Relaxed structures from a DFT study of the reaction O-TaCl4* + AlMe3 → O-TaMeCl3* + AlMe2Cl (ligand swap with a co-reactant; following O-H* + TaCl5 → O-TaCl4* + HCl; the grafted Ta is bonded to one O and one OH of the surface) on α-cristobalite SiO2(101) with 4.9 single silanols per nm²

They can include metastable forms and reference structures, such as a clean host or a free molecule. Learned potentials proposed many of the starting structures, and made any amorphous part.

A slab (CCl3H18O64Si32Ta), relaxed in r2SCAN+rVV10 with the first 40 atoms held:
119
Lattice="12.8567 0 0 -2.0524 12.6918 0 0 0 27.5" pbc="T T F"
H 7.08 2.814 6
H 3.353 5.987 6
H -0.375 9.16 6
H 8.755 12.333 6
H 1.73 0.184 6.474
H 10.859 3.357 6.474
H 7.132 6.53 6.474
H 3.405 9.703 6.474
O 5.86 1.102 7.332
O 2.133 4.275 7.332
O 11.262 7.448 7.332
O 7.535 10.621 7.332
Si 6.589 2.542 7.355
Si 2.862 5.715 7.355
Si -0.866 8.888 7.355
Si 8.264 12.061 7.355
Si 2.254 0.295 7.843
O 9.267 0.518 7.773
Si 11.383 3.467 7.843
O 5.539 3.691 7.773
Si 7.656 6.64 7.843
O 1.812 6.864 7.773
Si 3.929 9.813 7.843
O 10.941 10.037 7.773
O 0 2.816 7.898
O 9.129 5.989 7.898
O 5.402 9.162 7.898
O 1.675 12.335 7.898
Si 5.232 0.017 8.345
O 2.383 1.84 8.29
Si 1.505 3.19 8.345
O 11.512 5.013 8.29
Si 10.634 6.363 8.345
O 7.785 8.186 8.29
Si 6.907 9.536 8.345
O 4.058 11.358 8.29
O 7.806 2.577 8.414
O 4.078 5.75 8.414
O 0.351 8.923 8.414
O 9.481 12.096 8.414
Si 1.652 8.065 8.848
Si 9.104 1.717 8.861
O 10.407 2.672 8.865
Si 5.378 4.892 8.854
O 6.681 5.847 8.864
O 2.951 9.025 8.863
Si 10.783 11.237 8.858
O -0.776 12.198 8.862
O 5.2 0.679 9.817
O 1.503 3.848 9.811
O 10.651 6.995 9.828
O 6.944 10.208 9.808
O 1.479 7.471 10.341
O 8.906 1.151 10.368
O 5.185 4.329 10.357
O 10.634 10.662 10.364
O 0.03 2.212 11.248
Si 0.813 3.63 11.245
O 5.475 8.517 11.154
Si 6.26 9.932 11.233
Si 4.543 0.476 11.274
O 9.206 5.337 11.269
Si 9.979 6.763 11.272
O 1.66 11.776 11.283
O -0.198 4.849 11.563
O 8.958 7.976 11.585
O 5.215 11.112 11.584
O 3.575 1.705 11.659
Si 9.362 1.343 11.916
Si 5.65 4.564 11.893
Si 1.932 7.726 11.873
Si 11.062 10.899 11.913
O 10.844 0.766 12.167
O 7.113 3.946 12.155
O 5.788 6.135 12.242
O 3.414 7.16 12.171
O 2.027 9.308 12.182
O 5.755 0.433 12.34
O 9.451 2.904 12.314
Si 4.975 7.518 12.338
O -0.329 10.314 12.257
O -1.697 12.473 12.251
Si 12.391 1.162 12.391
O 1.981 3.691 12.354
Si 8.661 4.308 12.408
O 11.135 6.82 12.403
O 7.407 9.958 12.369
Si 1.232 10.691 12.407
Si -0.397 5.952 12.738
Si 8.729 9.099 12.733
Si 4.982 12.239 12.717
Si 3.294 2.853 12.778
O 0.878 6.949 12.822
O 9.99 10.105 12.831
O 8.325 0.504 12.852
O 4.58 3.832 12.856
O -0.219 1.842 13.848
O 5.281 8.274 13.753
O 1.672 11.311 13.848
O 8.884 5.006 13.863
H 6.193 8.208 14.079
O 8.355 8.375 14.143
H 4.87 10.453 14.093
O 4.589 11.385 14.106
H 0.685 1.796 14.194
O 2.856 2.233 14.208
H 9.776 4.938 14.228
O -0.726 5.219 14.151
H -0.313 4.368 14.332
H 8.736 7.509 14.324
H 2.783 8.929 14.44
H 3.553 1.834 14.753
Cl 5.472 1.051 15.308
C 2.967 9.381 15.411
Ta 2.63 11.503 15.499
H 3.885 8.989 15.839
H 2.145 9.09 16.085
Cl 0.686 11.785 16.65
Cl 3.939 11.313 17.424

A slab (CCl3H18O64Si32Ta), relaxed in r2SCAN+rVV10 with the first 40 atoms held:
119
Lattice="12.8567 0 0 -2.0524 12.6918 0 0 0 27.5" pbc="T T F"
H 7.08 2.814 6
H 3.353 5.987 6
H -0.375 9.16 6
H 8.755 12.333 6
H 1.73 0.184 6.474
H 10.859 3.357 6.474
H 7.132 6.53 6.474
H 3.405 9.703 6.474
O 5.86 1.102 7.332
O 2.133 4.275 7.332
O 11.262 7.448 7.332
O 7.535 10.621 7.332
Si 6.589 2.542 7.355
Si 2.862 5.715 7.355
Si -0.866 8.888 7.355
Si 8.264 12.061 7.355
Si 2.254 0.294 7.843
O 9.266 0.518 7.774
Si 11.383 3.467 7.843
O 5.539 3.691 7.774
Si 7.656 6.64 7.843
O 1.812 6.864 7.774
Si 3.929 9.813 7.843
O 10.942 10.037 7.774
O 0 2.816 7.898
O 9.129 5.989 7.898
O 5.402 9.162 7.898
O 1.675 12.335 7.898
Si 5.232 0.017 8.345
O 2.383 1.84 8.29
Si 1.505 3.19 8.345
O 11.512 5.013 8.29
Si 10.634 6.363 8.345
O 7.785 8.186 8.29
Si 6.907 9.536 8.345
O 4.058 11.358 8.29
O 7.806 2.577 8.414
O 4.078 5.75 8.414
O 0.351 8.923 8.414
O 9.48 12.096 8.414
Si 1.65 8.061 8.846
Si 9.107 1.719 8.854
O 10.407 2.675 8.865
Si 5.376 4.891 8.852
O 6.679 5.846 8.864
O 2.949 9.024 8.864
Si 10.785 11.238 8.854
O -0.775 12.2 8.861
O 5.23 0.668 9.824
O 1.515 3.862 9.806
O 10.617 7.007 9.827
O 6.933 10.18 9.822
O 5.171 4.304 10.342
O 1.462 7.443 10.324
O 8.93 1.142 10.356
O 10.656 10.66 10.359
O 0.051 2.236 11.24
Si 0.832 3.654 11.245
Si 4.568 0.489 11.279
O 9.182 5.405 11.325
Si 9.968 6.821 11.294
O 5.477 8.554 11.276
Si 6.271 9.962 11.273
O 1.702 11.78 11.308
O 3.583 1.713 11.627
O -0.183 4.863 11.573
O 8.975 8.052 11.627
O 5.248 11.186 11.565
Si 1.947 7.687 11.847
Si 9.415 1.381 11.886
Si 5.67 4.542 11.866
Si -1.753 10.924 11.896
O 7.125 3.893 12.092
O 3.414 7.073 12.111
O 2.08 9.277 12.112
O 10.884 0.776 12.154
O 9.513 2.949 12.235
O 5.814 6.114 12.19
O -0.29 10.315 12.242
O -1.628 12.502 12.205
O 5.75 0.469 12.386
Si 12.431 1.173 12.373
O 2.002 3.699 12.357
Si 8.654 4.31 12.404
O 11.156 6.856 12.39
Si 4.96 7.469 12.364
O 7.424 10.01 12.401
Si 1.277 10.641 12.367
Si -0.395 5.974 12.74
Si 5.027 12.313 12.697
O 8.362 0.585 12.841
Si 3.316 2.853 12.758
O 0.89 6.956 12.822
Si 8.769 9.178 12.785
O 10.029 10.188 12.842
O 4.608 3.819 12.853
O -0.18 1.824 13.843
O 5.259 8.103 13.83
O 8.759 4.895 13.907
O 1.73 11.18 13.859
O 4.68 11.547 14.126
H 0.738 1.827 14.154
O 2.888 2.196 14.176
H 9.631 5.123 14.25
O -0.725 5.256 14.158
H -0.335 4.396 14.34
O 8.619 8.535 14.258
H 4.557 8.096 14.492
H 7.797 8.074 14.451
H 3.536 1.708 14.706
H 5.418 11.221 14.656
Cl 2.474 8.675 15.31
Ta 2.626 11.019 15.503
Cl 4.916 0.629 15.941
H 0.323 11.917 16.597
H 0.361 10.143 16.719
C 0.957 11.052 16.804
Cl 4.451 10.595 16.925
H 1.323 11.141 17.832

A slab (CCl3H18O64Si32Ta), relaxed in r2SCAN+rVV10 with the first 40 atoms held:
119
Lattice="12.8567 0 0 -2.0524 12.6918 0 0 0 27.5" pbc="T T F"
H 7.08 2.814 6
H 3.353 5.987 6
H -0.375 9.16 6
H 8.755 12.333 6
H 1.73 0.184 6.474
H 10.859 3.357 6.474
H 7.132 6.53 6.474
H 3.405 9.703 6.474
O 5.86 1.102 7.332
O 2.133 4.275 7.332
O 11.262 7.448 7.332
O 7.535 10.621 7.332
Si 6.589 2.542 7.355
Si 2.862 5.715 7.355
Si -0.866 8.888 7.355
Si 8.264 12.061 7.355
Si 2.254 0.295 7.843
O 9.267 0.518 7.773
Si 11.383 3.467 7.843
O 5.539 3.691 7.773
Si 7.656 6.64 7.843
O 1.812 6.864 7.773
Si 3.929 9.813 7.843
O 10.941 10.037 7.773
O 0 2.816 7.898
O 9.129 5.989 7.898
O 5.402 9.162 7.898
O 1.675 12.335 7.898
Si 5.232 0.017 8.345
O 2.383 1.84 8.29
Si 1.505 3.19 8.345
O 11.512 5.013 8.29
Si 10.634 6.363 8.345
O 7.785 8.186 8.29
Si 6.907 9.536 8.345
O 4.058 11.358 8.29
O 7.806 2.577 8.414
O 4.078 5.75 8.414
O 0.351 8.923 8.414
O 9.481 12.096 8.414
Si 9.107 1.721 8.849
Si 5.378 4.892 8.848
Si 1.65 8.064 8.845
Si 10.774 11.237 8.846
O 10.408 2.676 8.862
O 6.679 5.848 8.864
O 2.95 9.024 8.867
O -0.771 12.184 8.867
O 5.273 0.63 9.841
O 1.529 3.822 9.831
O 10.691 7.007 9.82
O 6.91 10.172 9.831
O 8.921 1.148 10.342
O 5.182 4.307 10.34
O 1.465 7.463 10.333
O 10.528 10.652 10.33
O 9.273 5.33 11.241
Si 4.671 0.399 11.317
O 0.191 2.112 11.285
Si 0.929 3.551 11.305
Si 10.068 6.738 11.278
O 5.547 8.497 11.308
Si 6.32 9.92 11.311
O 1.809 11.682 11.306
O 9.046 7.932 11.636
O 3.66 1.601 11.676
O -0.096 4.737 11.691
O 5.301 11.103 11.718
Si 5.756 4.494 11.842
Si 2.005 7.639 11.844
Si 11.097 10.811 11.832
Si 9.476 1.342 11.852
O -0.285 10.138 11.894
O 10.939 0.682 12.004
O 7.221 3.843 11.986
O 3.477 7.012 12.032
O 9.619 2.903 12.248
O 5.898 6.057 12.227
O 2.135 9.215 12.218
O -1.588 12.361 12.244
Si 8.747 4.254 12.336
Si 1.223 10.537 12.26
O 5.829 0.378 12.439
Si 12.468 1.045 12.364
O 2.124 3.575 12.394
O 11.239 6.737 12.388
Si 5.012 7.397 12.369
O 7.529 9.936 12.382
O 8.442 0.594 12.83
Si 3.455 2.759 12.793
O 4.741 3.736 12.848
Si -0.296 5.899 12.809
O 0.979 6.9 12.841
Si 8.826 9.06 12.776
Si 5.138 12.273 12.836
O 10.128 10.019 12.852
O 8.957 4.845 13.835
O 1.263 11.096 13.809
O 12.539 1.662 13.858
O 5.234 7.946 13.882
H 8.72 5.76 14.02
O 8.578 8.324 14.206
H 0.541 1.757 14.283
O 3.165 2.11 14.255
O -0.436 5.317 14.307
O 5.066 11.712 14.344
H 4.5 8.356 14.354
H 11.643 4.785 14.503
H 7.685 8.406 14.557
H 4.392 11.084 14.625
H 3.894 2.004 14.869
H 0.524 8.169 15.58
Ta 1.01 10.849 15.618
Cl -1.052 11.851 15.706
Cl 3.031 9.559 15.758
H -0.999 9.011 15.985
C 0.081 9.002 16.132
H 0.292 8.838 17.197
Cl 1.888 12.274 17.191
